Relaxed structures from a DFT study of AlHBr adsorbed on W(110)

They can include metastable forms and reference structures, such as a clean host or a free molecule. Learned potentials proposed many of the starting structures, and made any amorphous part.

A slab (AlBrHW64), relaxed in rev-vdW-DF2 with the first 32 atoms held:
67
Lattice="10.9878 0 0 -3.6626 10.3594 0 0 0 25" pbc="T T F"
W 0 0 6
W 2.747 0 6
W 5.494 0 6
W 8.241 0 6
W -0.916 2.59 6
W 1.831 2.59 6
W 4.578 2.59 6
W 7.325 2.59 6
W -1.831 5.18 6
W 0.916 5.18 6
W 3.663 5.18 6
W 6.41 5.18 6
W -2.747 7.769 6
W 0 7.769 6
W 2.747 7.769 6
W 5.494 7.769 6
W 0.916 1.295 8.243
W 3.663 1.295 8.243
W 6.41 1.295 8.243
W 9.156 1.295 8.243
W 0 3.885 8.243
W 2.747 3.885 8.243
W 5.494 3.885 8.243
W 8.241 3.885 8.243
W -0.916 6.475 8.243
W 1.831 6.475 8.243
W 4.578 6.475 8.243
W 7.325 6.475 8.243
W -1.831 9.064 8.243
W 0.916 9.064 8.243
W 3.663 9.064 8.243
W 6.41 9.064 8.243
W 0 0.003 10.493
W 2.754 0.011 10.47
W -0.916 2.592 10.488
W 1.828 2.594 10.49
W 4.58 2.593 10.491
W 7.328 2.583 10.489
W 0.908 5.185 10.491
W 3.654 5.181 10.49
W 6.401 5.168 10.469
W 9.147 5.184 10.493
W -2.743 7.775 10.476
W 0.002 7.772 10.493
W 2.748 7.77 10.488
W 5.5 7.763 10.493
W 1.835 10.358 10.49
W 4.585 10.354 10.491
W 3.651 1.281 12.649
W 5.485 3.874 12.636
W 0.903 1.3 12.664
W 6.408 1.287 12.656
W 9.156 1.291 12.661
W -0.007 3.898 12.66
W 2.738 3.882 12.656
W 8.249 3.864 12.65
W 7.296 6.435 12.718
W -0.908 6.493 12.687
W 1.826 6.475 12.661
W 4.555 6.476 12.651
W -1.808 9.101 12.663
W 0.923 9.056 12.664
W 3.676 9.064 12.66
W 6.423 9.08 12.686
H 7.197 6.317 14.532
Al -2.744 7.764 14.746
Br -2.585 7.995 16.992

A slab (AlBrHW64), relaxed in rev-vdW-DF2 with the first 32 atoms held:
67
Lattice="10.9878 0 0 -3.6626 10.3594 0 0 0 25" pbc="T T F"
W 0 0 6
W 2.747 0 6
W 5.494 0 6
W 8.241 0 6
W -0.916 2.59 6
W 1.831 2.59 6
W 4.578 2.59 6
W 7.325 2.59 6
W -1.831 5.18 6
W 0.916 5.18 6
W 3.663 5.18 6
W 6.41 5.18 6
W -2.747 7.769 6
W 0 7.769 6
W 2.747 7.769 6
W 5.494 7.769 6
W 0.916 1.295 8.243
W 3.663 1.295 8.243
W 6.41 1.295 8.243
W 9.156 1.295 8.243
W 0 3.885 8.243
W 2.747 3.885 8.243
W 5.494 3.885 8.243
W 8.241 3.885 8.243
W -0.916 6.475 8.243
W 1.831 6.475 8.243
W 4.578 6.475 8.243
W 7.325 6.475 8.243
W -1.831 9.064 8.243
W 0.916 9.064 8.243
W 3.663 9.064 8.243
W 6.41 9.064 8.243
W 5.48 0.01 10.503
W 8.235 0.001 10.486
W -0.914 2.59 10.49
W 1.843 2.582 10.489
W 4.586 2.599 10.48
W 7.33 2.587 10.492
W -1.823 5.174 10.498
W 0.916 5.178 10.49
W 3.666 5.196 10.468
W 6.414 5.178 10.493
W -2.744 7.765 10.493
W 0.004 7.765 10.492
W 2.744 7.775 10.486
W 5.495 7.769 10.49
W -0.922 10.349 10.48
W 7.311 10.35 10.467
W 0.878 1.259 12.636
W 2.769 3.932 12.636
W 4.574 6.466 12.642
W 6.417 9.072 12.642
W 6.423 1.292 12.666
W 9.147 1.299 12.664
W 0.026 3.867 12.699
W 5.509 3.88 12.654
W 8.255 3.885 12.66
W -0.911 6.462 12.661
W 1.824 6.482 12.664
W 7.324 6.476 12.665
W -1.821 9.052 12.654
W 0.923 9.053 12.665
W 3.666 9.062 12.655
W 3.682 1.281 12.777
H 3.766 1.223 14.587
Al 2.234 2.303 14.741
Br 1.912 2.522 16.969

A slab (AlBrHW64), relaxed in rev-vdW-DF2 with the first 32 atoms held:
67
Lattice="10.9878 0 0 -3.6626 10.3594 0 0 0 25" pbc="T T F"
W 0 0 6
W 2.747 0 6
W 5.494 0 6
W 8.241 0 6
W -0.916 2.59 6
W 1.831 2.59 6
W 4.578 2.59 6
W 7.325 2.59 6
W -1.831 5.18 6
W 0.916 5.18 6
W 3.663 5.18 6
W 6.41 5.18 6
W -2.747 7.769 6
W 0 7.769 6
W 2.747 7.769 6
W 5.494 7.769 6
W 0.916 1.295 8.243
W 3.663 1.295 8.243
W 6.41 1.295 8.243
W 9.156 1.295 8.243
W 0 3.885 8.243
W 2.747 3.885 8.243
W 5.494 3.885 8.243
W 8.241 3.885 8.243
W -0.916 6.475 8.243
W 1.831 6.475 8.243
W 4.578 6.475 8.243
W 7.325 6.475 8.243
W -1.831 9.064 8.243
W 0.916 9.064 8.243
W 3.663 9.064 8.243
W 6.41 9.064 8.243
W 5.486 0.005 10.495
W 8.235 0.001 10.49
W 1.825 2.589 10.488
W 4.58 2.588 10.495
W 7.323 2.59 10.49
W 10.068 2.588 10.491
W -1.822 5.173 10.495
W 0.915 5.187 10.487
W 3.672 5.191 10.464
W 6.414 5.178 10.491
W -2.743 7.761 10.485
W 0 7.769 10.488
W 2.746 7.775 10.489
W 5.495 7.771 10.489
W -0.915 10.358 10.492
W 7.319 10.351 10.473
W 2.783 3.933 12.64
W 4.577 6.466 12.641
W 6.406 9.072 12.641
W 0.876 1.258 12.672
W 3.661 1.318 12.723
W 6.399 1.289 12.661
W 9.146 1.305 12.66
W 0.006 3.875 12.713
W 5.505 3.873 12.665
W 8.246 3.886 12.661
W -0.909 6.465 12.662
W 1.821 6.479 12.662
W 7.331 6.48 12.654
W -1.815 9.04 12.665
W 0.929 9.063 12.656
W 3.667 9.062 12.659
H 2.124 0.346 13.791
Al 1.699 2.789 14.711
Br 1.786 2.527 16.959

A slab (AlBrHW64), relaxed in rev-vdW-DF2 with the first 32 atoms held:
67
Lattice="10.9878 0 0 -3.6626 10.3594 0 0 0 25" pbc="T T F"
W 0 0 6
W 2.747 0 6
W 5.494 0 6
W 8.241 0 6
W -0.916 2.59 6
W 1.831 2.59 6
W 4.578 2.59 6
W 7.325 2.59 6
W -1.831 5.18 6
W 0.916 5.18 6
W 3.663 5.18 6
W 6.41 5.18 6
W -2.747 7.769 6
W 0 7.769 6
W 2.747 7.769 6
W 5.494 7.769 6
W 0.916 1.295 8.243
W 3.663 1.295 8.243
W 6.41 1.295 8.243
W 9.156 1.295 8.243
W 0 3.885 8.243
W 2.747 3.885 8.243
W 5.494 3.885 8.243
W 8.241 3.885 8.243
W -0.916 6.475 8.243
W 1.831 6.475 8.243
W 4.578 6.475 8.243
W 7.325 6.475 8.243
W -1.831 9.064 8.243
W 0.916 9.064 8.243
W 3.663 9.064 8.243
W 6.41 9.064 8.243
W 5.486 0.008 10.493
W 8.244 0 10.483
W -0.911 2.584 10.49
W 1.837 2.587 10.492
W 4.579 2.608 10.474
W 7.325 2.584 10.49
W 0.914 5.171 10.48
W 3.655 5.186 10.491
W 6.406 5.182 10.49
W 9.147 5.164 10.463
W 0.004 7.782 10.499
W 2.747 7.777 10.488
W 5.496 7.769 10.487
W 8.235 7.763 10.484
W -3.655 10.353 10.495
W -0.915 10.355 10.499
W 6.419 1.299 12.637
W 5.496 3.885 12.65
W 8.245 3.898 12.643
W -0.965 6.431 12.636
W 0.872 1.321 12.656
W 3.651 1.326 12.671
W 9.156 1.295 12.661
W 0.016 3.892 12.669
W 2.746 3.891 12.657
W 1.847 6.482 12.698
W 4.577 6.479 12.659
W 7.316 6.485 12.665
W -1.853 9.039 12.716
W 0.979 9.052 12.709
W 3.672 9.069 12.653
W 6.417 9.07 12.658
Al 0.266 7.202 14.798
Br -0.349 10.137 14.826
H 0.18 7.319 16.382

A slab (AlBrHW64), relaxed in rev-vdW-DF2 with the first 32 atoms held:
67
Lattice="10.9878 0 0 -3.6626 10.3594 0 0 0 25" pbc="T T F"
W 0 0 6
W 2.747 0 6
W 5.494 0 6
W 8.241 0 6
W -0.916 2.59 6
W 1.831 2.59 6
W 4.578 2.59 6
W 7.325 2.59 6
W -1.831 5.18 6
W 0.916 5.18 6
W 3.663 5.18 6
W 6.41 5.18 6
W -2.747 7.769 6
W 0 7.769 6
W 2.747 7.769 6
W 5.494 7.769 6
W 0.916 1.295 8.243
W 3.663 1.295 8.243
W 6.41 1.295 8.243
W 9.156 1.295 8.243
W 0 3.885 8.243
W 2.747 3.885 8.243
W 5.494 3.885 8.243
W 8.241 3.885 8.243
W -0.916 6.475 8.243
W 1.831 6.475 8.243
W 4.578 6.475 8.243
W 7.325 6.475 8.243
W -1.831 9.064 8.243
W 0.916 9.064 8.243
W 3.663 9.064 8.243
W 6.41 9.064 8.243
W 5.496 0.014 10.484
W -0.911 2.583 10.49
W 1.834 2.586 10.493
W 4.586 2.613 10.461
W 7.329 2.585 10.494
W -1.829 5.172 10.49
W 0.917 5.177 10.486
W 3.657 5.185 10.487
W 6.413 5.185 10.494
W -0.013 7.769 10.49
W 2.736 7.777 10.494
W 5.487 7.771 10.485
W 8.233 7.763 10.485
W -0.907 10.346 10.491
W -3.651 10.353 10.496
W 4.581 10.357 10.488
W 5.491 3.878 12.645
W -0.919 6.437 12.639
W 7.31 6.454 12.641
W 6.377 9.057 12.649
W 0.925 1.307 12.667
W 6.422 1.293 12.653
W 9.168 1.291 12.66
W 3.672 1.355 12.652
W 0.002 3.872 12.659
W 2.739 3.903 12.665
W 8.24 3.874 12.665
W 1.834 6.456 12.668
W 4.568 6.47 12.658
W -1.868 9.021 12.71
W 0.948 9.018 12.732
W 3.67 9.059 12.661
H 0.912 8.909 14.577
Al -0.273 10.289 14.743
Br -2.125 8.951 15.476
